Relaxed point defects in CuInTe2 (I-42d)

Each is one defect in a periodic cell, named by the atoms that it adds and removes. Nearby atoms may have rearranged, and its site needn't be the most stable one. Unless it was free, the lattice is the bulk crystal's, which may come from another functional.

One Cu vacancy (Cu15In16Te32), relaxed in r2SCAN+rVV10:
63
Lattice="-12.3958 0 0 0 -12.3958 0 18.5937 18.5937 12.4105" pbc="T T T"
In -9.333 -9.32 0.04
Cu -6.198 -6.198 0
Cu 0 -6.198 0.001
In -3.062 -3.076 0.04
Cu -6.198 0 -0.001
Te -1.332 -7.764 1.547
Te -7.536 -7.749 1.548
Te -4.86 -4.646 1.548
Te 1.332 -4.632 1.547
Te -1.287 -1.474 1.476
Te 1.287 1.474 1.476
Te -7.544 -1.547 1.554
Te -4.852 1.547 1.554
In -3.087 -6.2 3.092
In 3.087 -6.196 3.092
Cu -6.204 -3.099 3.1
Cu -0.047 -3.054 3.062
In -3.075 -0.05 3.072
In 3.075 0.05 3.072
Cu -6.191 3.099 3.1
Cu 0.047 3.054 3.062
Te -1.545 -4.425 4.647
Te 1.551 -1.756 4.63
Te -1.551 1.756 4.63
Te 1.545 4.425 4.647
Te 4.644 -4.439 4.657
Te -4.652 -1.771 4.657
Te 4.652 1.771 4.657
Te -4.644 4.439 4.657
Cu 3.086 -3.093 6.197
In 0 0 6.189
In 6.198 0 6.205
Cu -3.086 3.093 6.197
Cu 3.105 3.112 6.213
In 0 6.198 6.205
In 6.198 6.198 6.221
Cu 9.291 9.284 6.213
Te 7.969 1.546 7.754
Te 1.759 1.554 7.754
Te 4.442 4.647 7.78
Te 10.622 4.653 7.764
Te 1.773 7.743 7.764
Te 7.954 7.748 7.78
Te 4.427 10.849 7.754
Te 10.637 10.842 7.754
In 6.248 3.123 9.339
In 12.398 3.11 9.318
Cu 3.144 6.245 9.349
Cu 9.252 6.151 9.349
In 6.148 9.273 9.339
In 12.394 9.285 9.318
Cu 3.098 12.402 9.311
Cu 9.297 12.389 9.311
Te 7.672 4.911 10.934
Te 13.962 4.866 10.864
Te 4.723 7.485 10.934
Te 10.83 7.53 10.864
Te 7.745 11.05 10.857
Te 13.947 11.058 10.862
Te 4.651 13.742 10.857
Te 10.844 13.734 10.862
In 15.518 9.26 12.371
In 9.274 15.531 12.371
